Relaxed surfaces of MgV2O5 (Cmcm)

Miller indices refer to the conventional cell with roughly a = 3.7 Å, b = 10.2 Å, c = 11.2 Å. A slab's termination, or an adsorbate's site, needn't be the most stable one. Unless it was free, the lattice is the bulk crystal's, which may come from another functional.

A (023) slab with CO added as an adsorbate (1 C, 12 Mg, 61 O and 24 V atoms, net moment 0.5 μB), relaxed in r2SCAN with the first 56 atoms held:
98
Lattice="7.3381 0 0 1.8479 18.5852 0 0 0 22.2398" pbc="T T F"
O 1.848 13.851 5.893
O 5.516 13.85 5.894
O 3.692 18.076 6.029
O 7.361 18.076 6.029
O 3.681 5.592 6.252
O 7.35 5.592 6.252
O 1.838 3.288 6.435
O 5.507 3.288 6.435
V 1.852 4.982 6.445
V 5.521 4.982 6.445
V 1.977 17.692 6.564
V 5.646 17.692 6.564
O 3.676 8.516 6.746
O 7.345 8.516 6.746
O 1.845 11.18 6.709
O 5.514 11.18 6.709
Mg 1.845 1.452 6.959
Mg 5.514 1.452 6.959
Mg 3.679 10.5 7.125
Mg 7.348 10.5 7.126
V 1.846 12.913 7.163
V 5.515 12.913 7.163
O 3.668 0.805 7.419
O 7.337 0.805 7.419
V 3.672 7.069 7.503
V 7.341 7.069 7.503
O 3.68 12.725 7.714
O 7.349 12.726 7.714
O 1.836 6.465 7.779
O 5.505 6.465 7.779
O 1.864 16.594 7.753
O 5.534 16.594 7.753
O 1.849 13.959 8.879
O 5.518 13.959 8.879
O 1.844 1.6 9.102
O 5.513 1.6 9.102
O 3.675 10.094 9.081
O 7.344 10.095 9.081
V 3.681 0.957 9.357
V 7.35 0.957 9.357
O 3.671 7.231 9.497
O 7.34 7.231 9.497
V 3.684 13.59 9.453
V 7.353 13.59 9.453
O 1.834 4.51 9.664
O 5.503 4.51 9.664
Mg 1.851 16.039 9.762
Mg 5.52 16.039 9.762
Mg 1.836 6.566 9.977
Mg 5.505 6.566 9.977
O 1.852 18.096 10.076
O 5.522 18.096 10.076
O 3.685 15.375 10.243
O 7.354 15.375 10.243
V 3.672 9.015 10.287
V 7.341 9.015 10.287
V 1.829 3.066 10.395
V 5.495 3.061 10.378
O 3.662 2.415 10.636
O 7.334 2.417 10.632
O 3.694 12.518 10.662
O 7.341 12.517 10.662
O 1.838 8.631 10.851
O 5.507 8.643 10.863
O 1.848 16.143 11.925
O 1.81 6.01 12.017
O 5.529 5.991 11.981
O 3.704 9.885 12.028
O 7.318 9.88 12.028
O 5.521 16.145 12.001
V 3.686 15.542 12.233
V 7.348 15.529 12.227
O 1.835 3.225 12.328
O 5.5 3.185 12.305
V 1.845 9.643 12.589
V 5.509 9.719 12.571
Mg 3.652 12.088 12.617
Mg 7.373 12.082 12.615
Mg 3.653 2.576 12.781
Mg 7.342 2.589 12.772
O 1.843 11.435 13.015
O 5.512 11.434 13.043
O 3.685 14.1 12.987
O 7.343 14.092 12.991
O 7.344 0.701 13.244
V 5.44 4.887 13.165
V 1.783 4.962 13.24
V 1.832 17.61 13.218
V 5.504 17.646 13.348
O 3.663 0.753 13.365
O 3.615 17.037 13.482
O 7.404 17.04 13.476
O 3.695 4.504 13.715
O 7.302 4.466 13.694
O 5.509 8.792 13.849
O 1.848 8.69 13.862
C 1.693 6.232 14.992
O 1.597 6.701 16.007

A (023) slab with CO added as an adsorbate (1 C, 12 Mg, 61 O and 24 V atoms, net moment 0.5 μB), relaxed in r2SCAN with the first 56 atoms held:
98
Lattice="7.3381 0 0 1.8479 18.5852 0 0 0 22.2398" pbc="T T F"
O 1.848 13.851 5.893
O 5.516 13.85 5.894
O 3.692 18.076 6.029
O 7.361 18.076 6.029
O 3.681 5.592 6.252
O 7.35 5.592 6.252
O 1.838 3.288 6.435
O 5.507 3.288 6.435
V 1.852 4.982 6.445
V 5.521 4.982 6.445
V 1.977 17.692 6.564
V 5.646 17.692 6.564
O 3.676 8.516 6.746
O 7.345 8.516 6.746
O 1.845 11.18 6.709
O 5.514 11.18 6.709
Mg 1.845 1.452 6.959
Mg 5.514 1.452 6.959
Mg 3.679 10.5 7.125
Mg 7.348 10.5 7.126
V 1.846 12.913 7.163
V 5.515 12.913 7.163
O 3.668 0.805 7.419
O 7.337 0.805 7.419
V 3.672 7.069 7.503
V 7.341 7.069 7.503
O 3.68 12.725 7.714
O 7.349 12.726 7.714
O 1.836 6.465 7.779
O 5.505 6.465 7.779
O 1.864 16.594 7.753
O 5.534 16.594 7.753
O 1.849 13.959 8.879
O 5.518 13.959 8.879
O 1.844 1.6 9.102
O 5.513 1.6 9.102
O 3.675 10.094 9.081
O 7.344 10.095 9.081
V 3.681 0.957 9.357
V 7.35 0.957 9.357
O 3.671 7.231 9.497
O 7.34 7.231 9.497
V 3.684 13.59 9.453
V 7.353 13.59 9.453
O 1.834 4.51 9.664
O 5.503 4.51 9.664
Mg 1.851 16.039 9.762
Mg 5.52 16.039 9.762
Mg 1.836 6.566 9.977
Mg 5.505 6.566 9.977
O 1.852 18.096 10.076
O 5.522 18.096 10.076
O 3.685 15.375 10.243
O 7.354 15.375 10.243
V 3.672 9.015 10.287
V 7.341 9.015 10.287
V 1.828 3.063 10.38
V 5.495 3.063 10.38
O 3.663 2.421 10.639
O 7.332 2.421 10.637
O 3.683 12.513 10.659
O 7.35 12.512 10.658
O 1.838 8.636 10.858
O 5.507 8.637 10.858
O 1.814 5.995 11.993
O 5.5 5.996 11.992
O 3.672 9.881 12.033
O 7.342 9.876 12.03
O 5.517 16.126 11.962
O 1.851 16.184 12.018
V 3.685 15.537 12.232
V 7.351 15.53 12.232
O 1.836 3.201 12.323
O 5.511 3.2 12.324
V 1.84 9.684 12.572
V 5.505 9.686 12.572
Mg 3.672 12.096 12.617
Mg 7.343 12.094 12.615
Mg 3.662 2.565 12.779
Mg 7.332 2.554 12.76
O 1.838 11.43 13.022
O 5.508 11.434 13.02
O 3.659 14.092 12.99
O 7.359 14.086 12.996
O 7.342 0.657 13.182
V 1.711 4.9 13.181
V 5.384 4.9 13.18
V 5.509 17.636 13.31
O 3.668 0.752 13.354
V 1.841 17.586 13.447
O 3.681 17.001 13.486
O 7.337 17.003 13.478
O 3.665 4.518 13.712
O 7.334 4.5 13.72
O 1.838 8.762 13.854
O 5.504 8.765 13.855
C 1.829 17.607 15.476
O 1.824 17.559 16.609

A (023) slab (12 Mg, 60 O and 24 V atoms, net moment 0.6 μB), relaxed in r2SCAN with the first 56 atoms held:
96
Lattice="7.3381 0 0 1.8479 18.5852 0 0 0 22.2398" pbc="T T F"
O 1.848 13.851 5.893
O 5.516 13.85 5.894
O 3.692 18.076 6.029
O 7.361 18.076 6.029
O 3.681 5.592 6.252
O 7.35 5.592 6.252
O 1.838 3.288 6.435
O 5.507 3.288 6.435
V 1.852 4.982 6.445
V 5.521 4.982 6.445
V 1.977 17.692 6.564
V 5.646 17.692 6.564
O 3.676 8.516 6.746
O 7.345 8.516 6.746
O 1.845 11.18 6.709
O 5.514 11.18 6.709
Mg 1.845 1.452 6.959
Mg 5.514 1.452 6.959
Mg 3.679 10.5 7.125
Mg 7.348 10.5 7.126
V 1.846 12.913 7.163
V 5.515 12.913 7.163
O 3.668 0.805 7.419
O 7.337 0.805 7.419
V 3.672 7.069 7.503
V 7.341 7.069 7.503
O 3.68 12.725 7.714
O 7.349 12.726 7.714
O 1.836 6.465 7.779
O 5.505 6.465 7.779
O 1.864 16.594 7.753
O 5.534 16.594 7.753
O 1.849 13.959 8.879
O 5.518 13.959 8.879
O 1.844 1.6 9.102
O 5.513 1.6 9.102
O 3.675 10.094 9.081
O 7.344 10.095 9.081
V 3.681 0.957 9.357
V 7.35 0.957 9.357
O 3.671 7.231 9.497
O 7.34 7.231 9.497
V 3.684 13.59 9.453
V 7.353 13.59 9.453
O 1.834 4.51 9.664
O 5.503 4.51 9.664
Mg 1.851 16.039 9.762
Mg 5.52 16.039 9.762
Mg 1.836 6.566 9.977
Mg 5.505 6.566 9.977
O 1.852 18.096 10.076
O 5.522 18.096 10.076
O 3.685 15.375 10.243
O 7.354 15.375 10.243
V 3.672 9.015 10.287
V 7.341 9.015 10.287
V 1.828 3.064 10.384
V 5.494 3.064 10.384
O 3.663 2.419 10.64
O 7.332 2.42 10.638
O 3.689 12.513 10.659
O 7.344 12.517 10.662
O 1.837 8.636 10.852
O 5.508 8.644 10.863
O 1.85 16.142 11.929
O 1.816 6.002 11.985
O 5.498 6.008 11.991
O 3.696 9.881 12.03
O 7.323 9.878 12.028
O 5.519 16.142 11.996
V 3.687 15.541 12.237
V 7.35 15.528 12.231
O 1.839 3.216 12.324
O 5.509 3.213 12.324
V 1.842 9.653 12.585
V 5.507 9.715 12.571
Mg 3.654 12.094 12.616
Mg 7.367 12.091 12.618
Mg 3.661 2.572 12.787
Mg 7.333 2.573 12.777
O 1.841 11.427 13.02
O 5.511 11.432 13.036
O 3.683 14.095 12.988
O 7.345 14.089 12.995
V 1.714 4.915 13.181
V 5.384 4.912 13.18
V 1.837 17.607 13.233
O 7.343 0.706 13.253
V 5.505 17.642 13.347
O 3.664 0.754 13.355
O 3.623 17.023 13.491
O 7.398 17.03 13.477
O 3.667 4.534 13.713
O 7.335 4.52 13.719
O 5.506 8.792 13.85
O 1.838 8.71 13.855
